Relaxed structures: RbCuTe3

In RbCuTe3, one Cu atom in 6 was replaced by Zn, Pd or Cd. All runs used one cell of 30 atoms, in which the atoms and the lattice relaxed.

RbCuTe3 (C2/c), relaxed in PBEsol:
{"group": "C2/c", "cell": {"a": 7.669, "b": 10.617, "c": 7.837, "beta": 101.26}, "sites": [["Cu", "4e", 0, 0.4389, 0.75], ["Rb", "4e", 0, 0.2096, 0.25], ["Te", "4e", 0, 0.1876, 0.75], ["Te", "8f", 0.2064, 0.463, 0.0545]]}

Zn substituting for Cu in RbCuTe3 (C2/c), 1 in 6, relaxed in r2SCAN:
30
Lattice="-5.9556 0 -8.0338 0 -10.7032 0 -6.0159 5.3516 7.524" pbc="T T T"
Rb -6.455 -8.486 -6.073
Cu -6.513 -4.654 -6.107
Te -6.468 -1.945 -6.117
Te -8.478 -5.748 -4.712
Te -4.46 -0.438 -4.502
Te -5.531 -4.955 -3.681
Cu -7.513 -6.064 -2.271
Rb -7.445 -2.216 -2.225
Te -7.463 1.915 -2.243
Rb -3.513 -7.568 -2.132
Te -3.496 -3.437 -2.114
Cu -3.446 -0.712 -2.086
Te -9.529 -4.973 -0.951
Te -5.428 0.396 -0.676
Te -1.511 -4.979 -0.509
Te -10.569 -0.374 -0.017
Te -6.499 -5.789 0.145
Te -2.481 -0.396 0.355
Zn -8.487 -4.548 1.584
Te -8.487 -1.842 1.584
Rb -8.487 2.17 1.584
Rb -4.504 -3.134 1.717
Cu -4.445 0.698 1.75
Te -4.491 -7.296 1.76
Te -6.406 -0.374 3.184
Te -7.445 -4.973 4.118
Te -3.492 0.373 4.186
Te -5.51 -3.379 5.6
Cu -5.51 -0.613 5.6
Rb -5.51 3.067 5.6

Zn substituting for Cu in RbCuTe3 (C2/c), 1 in 6, relaxed in PBEsol:
30
Lattice="-5.9133 0 -8.0161 0 -10.5191 0 -5.8304 5.2595 7.4015" pbc="T T T"
Rb -6.383 -8.332 -6.078
Cu -6.444 -4.579 -6.116
Te -6.404 -1.93 -6.115
Te -8.382 -5.643 -4.722
Te -4.447 -0.437 -4.469
Te -5.436 -4.865 -3.724
Cu -7.381 -5.963 -2.327
Rb -7.321 -2.18 -2.267
Te -7.348 1.896 -2.289
Rb -3.465 -7.44 -2.151
Te -3.438 -3.363 -2.128
Cu -3.405 -0.704 -2.091
Te -9.36 -4.887 -1.004
Te -5.35 0.394 -0.694
Te -1.509 -4.899 -0.498
Te -10.331 -0.36 -0.131
Te -6.339 -5.696 0.052
Te -2.404 -0.383 0.304
Zn -8.308 -4.494 1.492
Te -8.308 -1.808 1.492
Rb -8.308 2.148 1.492
Te -4.381 -7.19 1.697
Rb -4.403 -3.073 1.66
Cu -4.342 0.681 1.698
Te -6.285 -0.36 3.114
Te -7.256 -4.887 3.987
Te -3.363 0.361 4.096
Te -5.351 -3.301 5.5
Cu -5.351 -0.616 5.5
Rb -5.351 3.019 5.5

Pd substituting for Cu in RbCuTe3 (C2/c), 1 in 6, relaxed in r2SCAN:
30
Lattice="-5.7029 0 -8.0032 0 -10.9153 0 -5.9006 5.4577 7.5909" pbc="T T T"
Rb -6.201 -8.611 -6.07
Cu -6.229 -4.832 -6.087
Te -6.237 -2.064 -6.048
Te -8.206 -5.863 -4.659
Te -4.394 -0.415 -4.49
Te -5.236 -5.028 -3.653
Cu -7.186 -6.114 -2.232
Rb -7.236 -2.296 -2.181
Te -7.227 2.065 -2.181
Rb -3.351 -7.753 -2.096
Te -3.36 -3.393 -2.095
Cu -3.401 -0.656 -2.045
Te -9.197 -5.093 -0.809
Te -5.351 0.43 -0.624
Te -1.484 -5.031 -0.527
Te -10.133 -0.404 0.091
Te -6.193 -5.872 0.214
Te -2.381 -0.406 0.383
Pd -8.244 -4.779 1.657
Te -8.244 -2.043 1.657
Rb -8.244 2.329 1.657
Te -4.351 -7.522 1.772
Rb -4.386 -3.153 1.793
Cu -4.358 0.626 1.81
Te -6.354 -0.404 3.224
Te -7.291 -5.093 4.124
Te -3.4 0.427 4.253
Te -5.392 -3.406 5.659
Cu -5.392 -0.651 5.659
Rb -5.392 3.143 5.659

Pd substituting for Cu in RbCuTe3 (C2/c), 1 in 6, relaxed in PBEsol:
30
Lattice="-5.6995 0 -7.9658 0 -10.6958 0 -5.7574 5.3479 7.4559" pbc="T T T"
Cu -6.218 -4.713 -6.085
Rb -6.165 -8.438 -6.032
Te -6.219 -2.036 -6.019
Te -8.167 -5.731 -4.666
Te -4.37 -0.414 -4.441
Te -5.208 -4.919 -3.691
Cu -7.128 -5.999 -2.286
Rb -7.156 -2.248 -2.198
Te -7.168 2.031 -2.204
Rb -3.332 -7.595 -2.125
Te -3.32 -3.316 -2.119
Cu -3.36 -0.651 -2.037
Te -9.107 -5.004 -0.863
Te -5.279 0.429 -0.632
Te -1.489 -4.946 -0.52
Te -10.003 -0.391 -0.021
Te -6.118 -5.761 0.118
Te -2.321 -0.383 0.343
Pd -8.123 -4.677 1.566
Te -8.123 -1.995 1.566
Rb -8.123 2.267 1.566
Te -4.269 -7.384 1.696
Rb -4.322 -3.09 1.709
Cu -4.269 0.635 1.762
Te -6.243 -0.391 3.154
Te -7.138 -5.004 3.996
Te -3.299 0.402 4.163
Te -5.273 -3.321 5.549
Cu -5.273 -0.645 5.549
Rb -5.273 3.068 5.549

Cd substituting for Cu in RbCuTe3 (C2/c), 1 in 6, relaxed in r2SCAN:
30
Lattice="-5.9318 0 -8.1198 0 -10.7801 0 -5.9965 5.3901 7.6047" pbc="T T T"
Cu -6.524 -4.717 -6.197
Te -6.478 -2.004 -6.151
Rb -6.407 -8.539 -6.131
Te -8.469 -5.795 -4.796
Te -4.564 -0.528 -4.451
Te -5.537 -4.954 -3.755
Cu -7.468 -6.137 -2.357
Rb -3.533 -7.607 -2.213
Te -3.453 -3.459 -2.158
Rb -7.385 -2.217 -2.19
Te -7.465 1.931 -2.245
Cu -3.45 -0.747 -2.046
Te -9.509 -5.027 -1.074
Te -5.381 0.436 -0.649
Te -1.547 -5.028 -0.524
Te -6.354 -5.918 0.047
Te -10.545 -0.327 -0.034
Te -2.449 -0.405 0.392
Cd -8.457 -4.583 1.601
Te -8.457 -1.699 1.601
Rb -8.457 2.21 1.601
Te -4.44 -7.394 1.748
Rb -4.511 -3.149 1.728
Cu -4.394 0.673 1.794
Te -6.369 -0.327 3.236
Te -3.44 0.362 4.241
Te -7.406 -5.027 4.276
Te -5.491 -3.371 5.661
Cu -5.491 -0.549 5.661
Rb -5.491 3.045 5.661

Cd substituting for Cu in RbCuTe3 (C2/c), 1 in 6, relaxed in PBEsol:
30
Lattice="-5.9134 0 -8.0726 0 -10.568 0 -5.8574 5.284 7.4725" pbc="T T T"
Cu -6.489 -4.619 -6.188
Rb -6.358 -8.363 -6.1
Te -6.461 -1.969 -6.11
Te -8.414 -5.665 -4.786
Te -4.543 -0.519 -4.394
Te -5.473 -4.853 -3.785
Cu -7.376 -6.023 -2.405
Te -7.391 1.893 -2.261
Rb -3.505 -7.468 -2.231
Te -3.413 -3.391 -2.175
Rb -7.299 -2.184 -2.205
Cu -3.428 -0.739 -2.031
Te -9.377 -4.938 -1.113
Te -5.331 0.431 -0.651
Te -1.546 -4.948 -0.52
Te -10.383 -0.306 -0.131
Te -6.261 -5.803 -0.042
Te -2.39 -0.381 0.35
Cd -8.331 -4.493 1.518
Te -8.331 -1.646 1.518
Rb -8.331 2.189 1.518
Te -4.343 -7.253 1.673
Rb -4.445 -3.079 1.664
Cu -4.315 0.665 1.752
Te -6.279 -0.306 3.167
Te -7.284 -4.938 4.15
Te -3.344 0.336 4.156
Te -5.374 -3.291 5.554
Cu -5.374 -0.583 5.554
Rb -5.374 2.984 5.554
